Relaxed structures from a DFT study of Sc on Ta's site at the top of the slip by 1/2[1-11] on (110) in Ta (Im-3m)

They can include metastable forms and reference structures, such as a clean host or a free molecule. Learned potentials proposed many of the starting structures, and made any amorphous part.

A guest at one site (ScTa107), relaxed in r2SCAN with the slip held:
108
Lattice="7.6326 -5.3971 0 1.9081 10.7941 0 -1.4311 0 21.1746" pbc="T T T"
Ta 5.723 -4.045 1.086
Ta 1.908 -1.352 1.087
Ta 4.772 -1.35 1.09
Ta 7.63 -1.348 1.091
Ta 0.951 1.347 1.087
Ta 3.818 1.345 1.086
Ta 6.681 1.353 1.085
Ta 2.86 4.045 1.086
Ta 5.723 4.049 1.082
Ta 8.588 4.052 1.085
Ta 1.91 6.747 1.09
Ta 4.771 6.744 1.09
Ta 3.817 -2.699 3.428
Ta 6.676 -2.699 3.432
Ta 0 -0.001 3.423
Ta 2.862 -0.007 3.43
Ta 5.723 0.001 3.427
Ta 1.911 2.698 3.414
Ta 4.77 2.699 3.422
Ta 7.627 2.699 3.413
Ta 0.954 5.398 3.428
Ta 3.818 5.396 3.428
Ta 6.68 5.403 3.429
Ta 2.867 8.096 3.43
Ta 7.633 -1.346 5.745
Ta 3.819 1.342 5.739
Ta 0.971 1.359 5.713
Ta 6.676 1.363 5.734
Ta 2.863 4.033 5.733
Ta 8.572 4.04 5.709
Ta 5.721 4.056 5.737
Ta 1.907 6.743 5.744
Ta 5.723 -4.04 5.766
Ta 1.91 -1.358 5.763
Ta 4.775 -1.348 5.752
Ta 4.767 6.744 5.753
Ta 3.818 -2.698 8.101
Ta 6.682 -2.574 8.095
Sc 0.002 -0.005 8.103
Ta 2.918 -0.019 8.113
Ta 5.729 0.058 8.1
Ta 1.913 2.678 8.088
Ta 4.771 2.701 8.082
Ta 7.627 2.721 8.087
Ta 3.811 5.341 8.099
Ta 0.952 5.398 8.091
Ta 6.62 5.417 8.114
Ta 2.861 7.968 8.091
Ta 5.257 -2.742 10.585
Ta 1.459 0.031 10.628
Ta 4.31 -0.012 10.598
Ta 7.162 -0.03 10.581
Ta 0.489 2.693 10.592
Ta 3.349 2.719 10.584
Ta 6.196 2.676 10.583
Ta 2.38 5.423 10.581
Ta 5.23 5.409 10.598
Ta 8.079 5.369 10.627
Ta 1.419 8.099 10.589
Ta 4.281 8.143 10.583
Ta 6.201 -1.358 12.933
Ta 3.339 -1.345 12.936
Ta -0.483 1.344 12.941
Ta 5.249 1.346 12.931
Ta 2.385 1.36 12.937
Ta 7.155 4.037 12.936
Ta 1.432 4.054 12.937
Ta 4.294 4.051 12.93
Ta 0.478 6.739 12.936
Ta 6.203 6.743 12.936
Ta 3.339 6.756 12.932
Ta 2.388 9.449 12.94
Ta 3.338 2.703 15.249
Ta 6.204 2.694 15.249
Ta 2.385 5.4 15.249
Ta 5.244 -2.701 15.251
Ta 1.429 0.004 15.258
Ta 4.293 0.001 15.251
Ta 7.157 -0.004 15.25
Ta 0.472 2.7 15.251
Ta 5.248 5.396 15.251
Ta 8.111 5.395 15.257
Ta 1.437 8.094 15.252
Ta 4.294 8.098 15.251
Ta 6.202 -1.351 17.592
Ta 3.342 -1.349 17.591
Ta -0.476 1.35 17.594
Ta 5.248 1.348 17.588
Ta 2.388 1.352 17.592
Ta 1.429 4.049 17.593
Ta 4.292 4.048 17.588
Ta 7.153 4.046 17.591
Ta 0.477 6.746 17.594
Ta 3.339 6.748 17.59
Ta 6.201 6.745 17.591
Ta 2.385 9.446 17.594
Ta 5.248 -2.698 19.928
Ta 1.432 0.001 19.926
Ta 4.294 -0.001 19.927
Ta 7.157 0 19.925
Ta 0.477 2.698 19.925
Ta 3.338 2.698 19.922
Ta 6.202 2.699 19.922
Ta 2.384 5.398 19.927
Ta 5.245 5.397 19.924
Ta 8.109 5.397 19.926
Ta 1.432 8.096 19.927
Ta 4.293 8.096 19.929

A guest at one site (ScTa107), relaxed in r2SCAN with the slip held:
108
Lattice="7.6326 -5.3971 0 1.9081 10.7941 0 -1.4311 0 21.1746" pbc="T T T"
Ta 5.725 -4.044 1.09
Ta 1.91 -1.351 1.09
Ta 4.769 -1.35 1.076
Ta 7.631 -1.348 1.09
Ta 0.955 1.349 1.081
Ta 3.817 1.346 1.089
Ta 6.68 1.352 1.084
Ta 5.724 4.049 1.087
Ta 8.583 4.043 1.071
Ta 2.867 4.052 1.072
Ta 1.907 6.746 1.086
Ta 4.769 6.744 1.084
Ta 3.813 -2.704 3.43
Ta 6.684 -2.7 3.433
Ta -0.019 -0.03 3.373
Ta 2.859 0.001 3.433
Ta 5.726 0.005 3.429
Ta 1.93 2.728 3.373
Ta 4.774 2.699 3.423
Ta 7.633 2.705 3.425
Ta 0.953 5.402 3.424
Ta 3.814 5.391 3.425
Ta 6.675 5.398 3.424
Ta 2.862 8.09 3.425
Ta 1.928 -1.406 5.748
Ta 4.77 -1.349 5.745
Ta 5.726 4.048 5.747
Ta 1.908 6.745 5.744
Ta 5.661 -4.044 5.751
Ta 7.612 -1.292 5.75
Ta 3.88 1.346 5.75
Sc 0.953 1.352 5.759
Ta 6.685 1.356 5.752
Ta 2.856 4.036 5.761
Ta 8.593 4.058 5.761
Ta 4.764 6.738 5.752
Ta 3.82 -2.698 8.094
Ta 6.686 -2.701 8.102
Ta 2.854 0.002 8.1
Ta 5.723 0.002 8.093
Ta 4.769 2.703 8.106
Ta 7.632 2.702 8.103
Ta 0.953 5.413 8.104
Ta 3.818 5.394 8.104
Ta 6.679 5.394 8.105
Ta 2.864 8.079 8.102
Ta -0.012 -0.044 8.156
Ta 1.92 2.74 8.159
Ta 5.252 -2.696 10.58
Ta 1.426 -0.005 10.6
Ta 4.289 -0.002 10.577
Ta 7.153 -0.001 10.583
Ta 0.48 2.703 10.602
Ta 3.346 2.694 10.608
Ta 6.202 2.698 10.582
Ta 2.387 5.392 10.586
Ta 5.248 5.396 10.583
Ta 8.1 5.403 10.607
Ta 1.432 8.099 10.585
Ta 4.297 8.097 10.581
Ta 3.34 -1.352 12.93
Ta 6.201 -1.345 12.93
Ta 2.384 1.345 12.942
Ta 5.246 1.349 12.929
Ta -0.477 1.354 12.941
Ta 1.432 4.048 12.936
Ta 4.294 4.048 12.939
Ta 7.155 4.046 12.936
Ta 0.478 6.747 12.929
Ta 3.34 6.746 12.928
Ta 6.203 6.747 12.93
Ta 2.384 9.444 12.937
Ta 5.247 -2.697 15.247
Ta 4.293 0 15.247
Ta 7.155 0.003 15.246
Ta 5.247 5.397 15.25
Ta 1.431 8.093 15.249
Ta 4.293 8.094 15.246
Ta 1.431 -0.002 15.251
Ta 0.477 2.7 15.253
Ta 3.341 2.699 15.253
Ta 6.202 2.699 15.25
Ta 2.385 5.396 15.25
Ta 8.109 5.397 15.251
Ta 3.339 -1.35 17.589
Ta 6.202 -1.349 17.586
Ta -0.478 1.349 17.589
Ta 2.386 1.349 17.588
Ta 5.247 1.349 17.591
Ta 1.432 4.048 17.589
Ta 4.293 4.049 17.588
Ta 7.156 4.047 17.588
Ta 0.477 6.746 17.587
Ta 3.34 6.747 17.59
Ta 6.201 6.747 17.587
Ta 2.384 9.444 17.588
Ta 5.247 -2.697 19.923
Ta 1.433 -0.002 19.923
Ta 4.292 -0.001 19.927
Ta 7.152 -0.001 19.925
Ta 0.476 2.693 19.92
Ta 3.341 2.696 19.924
Ta 6.203 2.701 19.923
Ta 2.384 5.395 19.923
Ta 5.246 5.401 19.923
Ta 8.112 5.401 19.918
Ta 1.433 8.096 19.925
Ta 4.293 8.097 19.927

A guest at one site (ScTa107), relaxed in r2SCAN with the slip held:
108
Lattice="7.6326 -5.3971 0 1.9081 10.7941 0 -1.4311 0 21.1746" pbc="T T T"
Ta 0.977 1.38 1.028
Ta 8.565 4.017 1.027
Ta 5.73 -4.048 1.09
Ta 1.904 -1.349 1.09
Ta 4.771 -1.345 1.087
Ta 7.628 -1.344 1.084
Ta 3.82 1.347 1.084
Ta 6.68 1.352 1.079
Ta 2.86 4.045 1.079
Ta 5.72 4.05 1.084
Ta 1.912 6.74 1.084
Ta 4.77 6.742 1.087
Ta 3.817 -2.699 3.432
Ta 6.662 -2.637 3.436
Sc 0.001 -0.003 3.419
Ta 2.92 0.005 3.435
Ta 5.729 0.011 3.433
Ta 1.908 2.697 3.431
Ta 4.77 2.698 3.435
Ta 7.632 2.701 3.432
Ta 0.954 5.398 3.434
Ta 3.812 5.387 3.431
Ta 6.62 5.393 3.434
Ta 2.88 8.035 3.434
Ta 5.728 -4.048 5.749
Ta 1.902 -1.348 5.751
Ta 4.775 -1.347 5.75
Ta 7.632 -1.348 5.759
Ta 3.822 1.346 5.761
Ta 0.974 1.373 5.803
Ta 6.681 1.351 5.761
Ta 2.861 4.045 5.76
Ta 5.72 4.05 5.76
Ta 8.564 4.025 5.804
Ta 1.911 6.745 5.76
Ta 4.767 6.744 5.75
Ta 3.817 -2.699 8.112
Ta 6.677 -2.7 8.101
Ta 0.001 0.001 8.11
Ta 2.864 -0.004 8.101
Ta 5.726 0.001 8.105
Ta 1.914 2.698 8.117
Ta 4.77 2.696 8.106
Ta 7.626 2.701 8.117
Ta 0.955 5.398 8.101
Ta 3.815 5.396 8.104
Ta 6.676 5.4 8.099
Ta 2.863 8.099 8.101
Ta 5.247 -2.7 10.585
Ta 1.429 0 10.589
Ta 4.29 -0.001 10.583
Ta 7.156 -0.003 10.587
Ta 0.474 2.698 10.588
Ta 3.34 2.703 10.59
Ta 6.202 2.694 10.588
Ta 2.385 5.401 10.585
Ta 5.25 5.396 10.582
Ta 8.111 5.397 10.586
Ta 1.435 8.097 10.589
Ta 4.292 8.096 10.585
Ta 3.34 -1.348 12.931
Ta 6.201 -1.349 12.932
Ta -0.477 1.35 12.931
Ta 5.249 1.35 12.933
Ta 2.386 1.35 12.933
Ta 1.43 4.046 12.933
Ta 4.292 4.049 12.932
Ta 7.156 4.047 12.931
Ta 0.477 6.745 12.933
Ta 3.339 6.746 12.931
Ta 6.2 6.746 12.93
Ta 2.386 9.444 12.931
Ta 5.248 -2.698 15.246
Ta 1.432 0 15.245
Ta 4.294 0 15.248
Ta 7.156 0 15.245
Ta 0.478 2.698 15.247
Ta 3.339 2.698 15.245
Ta 6.201 2.699 15.246
Ta 2.385 5.397 15.249
Ta 5.246 5.398 15.244
Ta 8.109 5.397 15.245
Ta 1.43 8.095 15.247
Ta 4.294 8.095 15.248
Ta 3.339 -1.351 17.591
Ta 6.199 -1.35 17.587
Ta -0.479 1.345 17.582
Ta 2.387 1.347 17.587
Ta 5.248 1.351 17.587
Ta 1.429 4.046 17.587
Ta 4.292 4.051 17.585
Ta 7.157 4.052 17.581
Ta 0.479 6.747 17.587
Ta 3.34 6.749 17.591
Ta 6.201 6.748 17.584
Ta 2.386 9.443 17.585
Ta 5.246 -2.697 19.926
Ta 1.431 -0.004 19.926
Ta 4.293 0.003 19.923
Ta 7.155 0 19.924
Ta 0.482 2.704 19.907
Ta 3.338 2.698 19.924
Ta 6.196 2.694 19.906
Ta 2.384 5.395 19.923
Ta 5.248 5.401 19.925
Ta 8.11 5.397 19.915
Ta 1.434 8.095 19.926
Ta 4.293 8.094 19.917

A guest at one site (ScTa107), relaxed in r2SCAN with the slip held:
108
Lattice="7.6326 -5.3971 0 1.9081 10.7941 0 -1.4311 0 21.1746" pbc="T T T"
Ta 5.66 -4.048 1.089
Ta 1.928 -1.414 1.088
Ta 4.77 -1.349 1.091
Ta 7.612 -1.286 1.091
Sc 0.953 1.35 1.091
Ta 3.88 1.35 1.087
Ta 6.686 1.362 1.091
Ta 2.86 4.045 1.09
Ta 5.725 4.048 1.089
Ta 8.589 4.05 1.089
Ta 1.908 6.746 1.09
Ta 4.763 6.733 1.091
Ta 3.814 -2.701 3.436
Ta 6.681 -2.7 3.435
Ta 2.859 0 3.433
Ta 5.727 0.004 3.435
Ta 4.774 2.697 3.439
Ta 7.635 2.702 3.442
Ta 0.951 5.402 3.439
Ta 3.814 5.394 3.442
Ta 6.675 5.399 3.439
Ta 2.865 8.09 3.439
Ta -0.022 -0.031 3.49
Ta 1.929 2.726 3.492
Ta 5.723 -4.046 5.753
Ta 1.911 -1.35 5.753
Ta 4.769 -1.349 5.761
Ta 7.629 -1.349 5.752
Ta 0.953 1.349 5.762
Ta 3.818 1.35 5.753
Ta 6.679 1.352 5.756
Ta 5.726 4.048 5.755
Ta 8.584 4.042 5.77
Ta 2.866 4.054 5.77
Ta 1.908 6.745 5.754
Ta 4.77 6.743 5.756
Ta 3.816 -2.696 8.099
Ta 6.68 -2.699 8.103
Ta 0.003 0.001 8.106
Ta 2.863 0.001 8.103
Ta 5.722 -0.002 8.099
Ta 1.907 2.698 8.107
Ta 4.772 2.697 8.103
Ta 7.633 2.7 8.104
Ta 0.949 5.396 8.101
Ta 3.815 5.394 8.104
Ta 6.679 5.399 8.102
Ta 2.866 8.095 8.101
Ta 5.247 -2.698 10.582
Ta 1.431 -0.001 10.584
Ta 4.292 -0.001 10.584
Ta 7.156 0.001 10.581
Ta 0.477 2.7 10.584
Ta 3.342 2.698 10.585
Ta 6.201 2.701 10.586
Ta 2.385 5.397 10.585
Ta 5.247 5.396 10.584
Ta 8.108 5.398 10.584
Ta 1.431 8.096 10.585
Ta 4.294 8.093 10.582
Ta 3.34 -1.35 12.929
Ta 6.203 -1.349 12.927
Ta -0.477 1.35 12.927
Ta 2.385 1.348 12.928
Ta 5.248 1.348 12.931
Ta 1.433 4.048 12.928
Ta 4.293 4.048 12.927
Ta 7.154 4.047 12.927
Ta 0.477 6.746 12.926
Ta 3.338 6.748 12.93
Ta 6.201 6.747 12.927
Ta 2.384 9.445 12.928
Ta 5.246 -2.698 15.243
Ta 1.432 -0.001 15.243
Ta 4.294 -0.002 15.247
Ta 7.153 -0.001 15.245
Ta 0.476 2.695 15.24
Ta 3.341 2.696 15.244
Ta 6.203 2.7 15.245
Ta 2.384 5.395 15.244
Ta 5.246 5.399 15.243
Ta 8.111 5.401 15.239
Ta 1.433 8.097 15.244
Ta 4.293 8.097 15.248
Ta 3.339 -1.35 17.578
Ta 6.199 -1.348 17.589
Ta -0.476 1.349 17.579
Ta 2.386 1.347 17.589
Ta 5.247 1.352 17.586
Ta 4.292 4.048 17.587
Ta 7.152 4.044 17.57
Ta 1.435 4.052 17.571
Ta 0.476 6.747 17.586
Ta 3.338 6.744 17.585
Ta 6.202 6.748 17.588
Ta 2.388 9.444 17.588
Ta 5.251 -2.698 19.927
Ta 1.43 -0.001 19.926
Ta 4.295 0.004 19.926
Ta 7.152 0.005 19.92
Ta 0.498 2.728 19.868
Ta 3.343 2.697 19.919
Ta 6.203 2.703 19.916
Ta 2.383 5.393 19.916
Ta 5.243 5.399 19.92
Ta 8.088 5.369 19.866
Ta 1.434 8.091 19.919
Ta 4.291 8.091 19.927

A guest at one site (ScTa107), relaxed in r2SCAN with the slip held:
108
Lattice="7.6326 -5.3971 0 1.9081 10.7941 0 -1.4311 0 21.1746" pbc="T T T"
Ta 5.724 -4.052 1.094
Ta 1.885 -1.375 1.149
Ta 4.768 -1.35 1.091
Ta 7.635 -1.345 1.093
Ta 6.683 1.346 1.099
Ta 0.955 1.352 1.09
Ta 5.723 4.041 1.102
Ta 8.582 4.048 1.098
Ta 2.861 4.054 1.098
Ta 4.774 6.742 1.098
Ta 1.912 6.751 1.101
Ta 3.837 1.377 1.151
Ta 3.819 -2.699 3.434
Ta 6.679 -2.698 3.446
Ta -0.002 0.004 3.433
Ta 2.862 0 3.445
Ta 5.725 -0.005 3.434
Ta 1.905 2.7 3.434
Ta 7.632 2.698 3.438
Ta 0.956 5.401 3.436
Ta 3.817 5.398 3.436
Ta 6.677 5.394 3.438
Ta 4.774 2.703 3.453
Ta 2.859 8.091 3.45
Ta 5.724 -4.049 5.752
Ta 4.772 -1.351 5.756
Ta 7.633 -1.351 5.751
Ta 1.909 -1.344 5.758
Ta 3.814 1.346 5.76
Ta 6.68 1.345 5.755
Ta 0.952 1.352 5.755
Ta 2.861 4.048 5.754
Ta 5.724 4.045 5.755
Ta 8.584 4.05 5.755
Ta 1.91 6.749 5.755
Ta 4.774 6.749 5.754
Ta 3.818 -2.697 8.101
Ta 6.678 -2.7 8.098
Ta -0.001 0 8.1
Ta 2.863 0.003 8.1
Ta 5.726 0 8.101
Ta 1.908 2.7 8.101
Ta 4.768 2.698 8.101
Ta 7.633 2.695 8.101
Ta 0.956 5.395 8.097
Ta 3.816 5.398 8.101
Ta 6.677 5.395 8.099
Ta 2.863 8.098 8.099
Ta 5.248 -2.697 10.583
Ta 1.43 -0.003 10.58
Ta 4.294 0 10.58
Ta 7.157 0.002 10.581
Ta 0.476 2.697 10.58
Ta 3.339 2.696 10.581
Ta 6.201 2.702 10.579
Ta 2.385 5.396 10.579
Ta 5.246 5.399 10.583
Ta 8.108 5.397 10.579
Ta 1.434 8.097 10.579
Ta 4.294 8.094 10.58
Ta 3.342 -1.352 12.925
Ta 6.202 -1.348 12.929
Ta 2.384 1.344 12.922
Ta 5.25 1.347 12.925
Ta -0.479 1.351 12.925
Ta 1.428 4.045 12.926
Ta 4.292 4.045 12.925
Ta 7.154 4.052 12.925
Ta 0.477 6.749 12.925
Ta 3.341 6.747 12.926
Ta 6.201 6.748 12.929
Ta 2.388 9.448 12.92
Ta 5.246 -2.699 15.235
Ta 1.432 0 15.236
Ta 4.295 -0.004 15.247
Ta 7.157 0.004 15.243
Ta 0.474 2.699 15.246
Ta 3.342 2.703 15.23
Ta 6.202 2.699 15.242
Ta 2.384 5.396 15.244
Ta 5.246 5.393 15.244
Ta 8.109 5.402 15.246
Ta 1.428 8.091 15.227
Ta 4.296 8.094 15.246
Ta 2.408 1.375 17.531
Ta 2.365 9.418 17.529
Ta 3.338 -1.352 17.591
Ta 6.202 -1.345 17.586
Ta 5.252 1.349 17.582
Ta -0.474 1.35 17.589
Ta 4.29 4.043 17.579
Ta 1.428 4.053 17.583
Ta 7.151 4.051 17.581
Ta 3.341 6.741 17.583
Ta 6.199 6.742 17.587
Ta 0.479 6.753 17.579
Ta 5.247 -2.699 19.927
Sc 1.431 0 19.927
Ta 4.358 0.001 19.927
Ta 7.163 0.012 19.926
Ta 3.335 2.693 19.928
Ta 6.201 2.699 19.927
Ta 0.457 2.764 19.928
Ta 2.385 5.397 19.927
Ta 5.24 5.385 19.928
Ta 8.045 5.396 19.927
Ta 4.314 8.03 19.927
Ta 1.435 8.101 19.927
